Relaxed surfaces of LaNi3Mn2 (Cmmm)

Miller indices refer to the conventional cell with roughly a = 5.2 Å, b = 9.0 Å, c = 4.1 Å. A slab's termination, or an adsorbate's site, needn't be the most stable one. Unless it was free, the lattice is the bulk crystal's, which may come from another functional.

A (010) slab (2 La, 4 Mn and 6 Ni atoms), relaxed in RPBE with the first 6 atoms held:
12
Lattice="4.1384 0 0 0 5.1502 0 0 0 23.2158" pbc="T T F"
La 0 0 6.599
Ni 2.069 2.575 6.767
Ni 0 2.575 8.098
Mn 2.069 1.288 8.832
Mn 2.069 3.863 8.832
Ni 0 0 9.621
Ni 2.069 0 11.121
La 0 2.575 11.116
Ni 0 0 12.695
Mn 2.069 1.248 13.455
Mn 2.069 3.901 13.455
Ni 0 2.574 13.78

A (010) slab (2 La, 4 Mn and 6 Ni atoms), relaxed in RPBE with the first 6 atoms held:
12
Lattice="4.1384 0 0 0 5.1502 0 0 0 23.2158" pbc="T T F"
Ni 0 2.573 6.958
Mn 2.069 1.248 7.283
Mn 2.069 3.9 7.283
Ni 0 0 8.046
Ni 2.069 0 9.621
La 0 2.575 9.621
Ni 0 5.149 11.192
Mn 2.069 1.255 11.896
Mn 2.069 3.894 11.899
Ni 0 2.575 12.603
Ni 2.069 2.57 13.941
La 0 0.002 14.146

A (010) slab with N added as an adsorbate (4 La, 8 Mn, 1 N and 12 Ni atoms), relaxed in RPBE with the first 12 atoms held:
25
Lattice="4.1384 5.1502 0 -4.1384 5.1502 0 0 0 23.2158" pbc="T T F"
Ni 0 2.573 6.958
Ni 0 7.724 6.958
Mn -2.069 3.9 7.283
Mn 2.069 3.9 7.283
Mn -2.069 6.398 7.283
Mn 2.069 6.398 7.283
Ni 0 0 8.046
Ni 0 5.15 8.046
La 0 2.575 9.621
Ni -2.069 5.15 9.621
Ni 2.069 5.15 9.621
La 0 7.725 9.621
Ni -4.137 5.148 11.164
Ni -0.001 5.148 11.164
Mn -2.069 3.909 11.871
Mn 2.069 3.884 11.88
Mn -2.069 6.393 11.876
Mn 2.069 6.358 12.063
Ni 0.027 2.65 12.542
Ni -0.027 7.801 12.542
Ni -2.069 2.758 13.948
Ni -2.069 7.608 13.927
N 2.069 6.041 14.045
La -4.105 5.181 14.276
La -0.033 5.182 14.276

A (010) slab (4 La, 8 Mn and 12 Ni atoms), relaxed in RPBE with the first 12 atoms held:
24
Lattice="4.1384 5.1502 0 -4.1384 5.1502 0 0 0 23.2158" pbc="T T F"
Ni 0 2.573 6.958
Ni 0 7.724 6.958
Mn -2.069 3.9 7.283
Mn 2.069 3.9 7.283
Mn -2.069 6.398 7.283
Mn 2.069 6.398 7.283
Ni 0 0 8.046
Ni 0 5.15 8.046
La 0 2.575 9.621
Ni -2.069 5.15 9.621
Ni 2.069 5.15 9.621
La 0 7.725 9.621
Ni -0.001 0.001 11.191
Ni 0.001 5.151 11.19
Mn -2.069 3.896 11.899
Mn 2.069 3.893 11.9
Mn -2.069 6.405 11.898
Mn 2.069 6.408 11.9
Ni 0 2.578 12.609
Ni 0 7.728 12.609
Ni -2.069 2.586 13.94
Ni -2.069 7.708 13.941
La 0.001 0.001 14.147
La -0.001 5.152 14.147
